Relaxed surfaces of Cr3VMn (Cmmm)

Miller indices refer to the conventional cell with roughly a = 20.6 Å, b = 4.1 Å, c = 2.9 Å. A slab's termination, or an adsorbate's site, needn't be the most stable one. Unless it was free, the lattice is the bulk crystal's, which may come from another functional.

A (100) slab (6 Cr, 2 Mn and 2 V atoms, net moment 2.5 μB), relaxed in r2SCAN:
10
Lattice="2.9832 0 0 0 4.1909 0 0 0 22.9858" pbc="T T F"
V 0 0 7.215
Mn 1.492 2.095 7.381
Cr 1.492 0 9.383
Cr 0 2.095 9.413
Cr 0 0 11.493
Cr 1.492 2.095 11.493
Cr 1.492 0 13.603
Cr 0 2.095 13.573
Mn 1.492 2.095 15.604
V 0 0 15.771

A (010) slab (30 Cr, 10 Mn and 10 V atoms, net moment 8.2 μB), relaxed in r2SCAN:
50
Lattice="2.9832 0 0 0 20.9822 0 0 0 22.9419" pbc="T T F"
V 0 4.183 7.162
V 0 16.799 7.162
Cr 0 0 7.28
Cr 1.492 2.09 7.317
Mn 1.492 6.255 7.306
Cr 0 8.363 7.269
Cr 1.492 10.491 7.297
Cr 0 12.619 7.269
Mn 1.492 14.727 7.306
Cr 1.492 18.892 7.317
Mn 1.492 4.202 9.344
Mn 1.492 16.78 9.344
Cr 1.492 0 9.387
Cr 0 2.089 9.372
V 0 6.287 9.367
Cr 1.492 8.384 9.373
Cr 0 10.491 9.371
Cr 1.492 12.598 9.373
V 0 14.695 9.367
Cr 0 18.893 9.372
Cr 0 0 11.471
Cr 1.492 2.102 11.471
V 0 4.177 11.471
Mn 1.492 6.27 11.471
Cr 0 8.407 11.471
Cr 1.492 10.491 11.471
Cr 0 12.575 11.471
Mn 1.492 14.712 11.471
V 0 16.805 11.471
Cr 1.492 18.88 11.471
Cr 1.492 0 13.555
Cr 0 2.089 13.569
Mn 1.492 4.202 13.598
V 0 6.287 13.575
Cr 1.492 8.384 13.569
Cr 0 10.491 13.571
Cr 1.492 12.598 13.569
V 0 14.695 13.575
Mn 1.492 16.78 13.598
Cr 0 18.893 13.569
Cr 1.492 2.09 15.625
Mn 1.492 6.255 15.636
Cr 1.492 10.491 15.644
Mn 1.492 14.727 15.636
Cr 1.492 18.892 15.625
Cr 0 0 15.662
Cr 0 8.363 15.673
Cr 0 12.619 15.673
V 0 4.183 15.779
V 0 16.799 15.779

A (511) slab (30 Cr, 10 Mn and 10 V atoms, net moment 6.3 μB), relaxed in r2SCAN:
50
Lattice="5.1442 0 0 1.7528 12.1235 0 0 0 22.9943" pbc="T T F"
V 1.736 1.226 7.194
V 5.261 10.934 7.17
Cr 5.189 3.634 7.299
Cr 2.615 3.651 7.322
Cr 0.919 6.064 7.305
Cr 3.493 6.092 7.31
Cr 1.811 8.518 7.257
Cr 4.37 8.505 7.302
Mn 4.329 1.217 7.359
Mn 2.665 10.96 7.356
V 0.047 0.032 9.402
Mn 2.625 0.006 9.362
Cr 0.91 2.428 9.388
Cr 3.462 2.452 9.406
Cr 1.761 4.865 9.4
Cr 4.336 4.863 9.398
Cr 2.623 7.3 9.395
Cr 5.203 7.272 9.381
V 3.522 9.718 9.378
Mn 6.074 9.745 9.381
Cr 1.758 1.245 11.509
Cr 4.332 1.225 11.495
Cr 2.618 3.654 11.497
Cr 5.19 3.654 11.497
Cr 0.904 6.083 11.499
Cr 3.478 6.063 11.486
V 1.774 8.492 11.486
Mn 4.341 8.52 11.5
Mn 2.648 10.911 11.494
V 5.214 10.94 11.509
Cr 0.032 0.036 13.613
Cr 2.612 0.008 13.599
Cr 0.899 2.445 13.596
Cr 3.475 2.443 13.595
Cr 1.773 4.856 13.588
Cr 4.325 4.88 13.607
Mn 2.611 7.302 13.633
V 5.189 7.276 13.593
V 3.467 9.713 13.617
Mn 6.059 9.687 13.613
Mn 0.907 6.091 15.635
Mn 4.324 8.471 15.639
Cr 1.743 1.216 15.684
Cr 4.317 1.244 15.69
Cr 2.621 3.657 15.672
Cr 5.191 3.674 15.695
Cr 2.618 10.926 15.692
Cr 5.177 10.914 15.737
V 3.5 6.082 15.8
V 1.727 8.498 15.824

A (110) slab (18 Cr, 6 Mn and 6 V atoms, net moment 3.9 μB), relaxed in r2SCAN with the first 12 atoms held:
30
Lattice="2.9832 0 0 0 10.6983 0 0 0 26.4817" pbc="T T F"
V 0 4.923 10.982
Cr 1.492 2.883 11.39
Cr 0 0.821 11.802
Cr 1.492 9.457 12.214
V 0 7.417 12.621
Mn 1.492 5.363 13.031
Cr 0 3.268 13.45
Cr 1.492 1.231 13.857
Cr 0 9.893 14.263
Mn 1.492 7.798 14.682
V 0 5.744 15.092
Cr 1.492 3.704 15.5
Cr 1.492 2.187 7.315
Cr 0 0.06 7.678
Cr 1.492 8.668 8.107
V 0 6.554 8.386
Mn 1.492 4.572 8.961
Cr 0 2.493 9.344
Cr 1.492 0.432 9.737
Cr 0 9.062 10.134
Mn 1.492 6.976 10.526
Cr 0 1.641 15.929
Cr 1.492 10.271 16.337
V 0 8.216 16.749
Mn 1.492 6.18 17.148
Cr 0 4.107 17.552
Cr 1.492 2.049 17.973
Cr 0 10.641 18.414
Mn 1.492 8.526 18.806
V 0 6.452 19.206
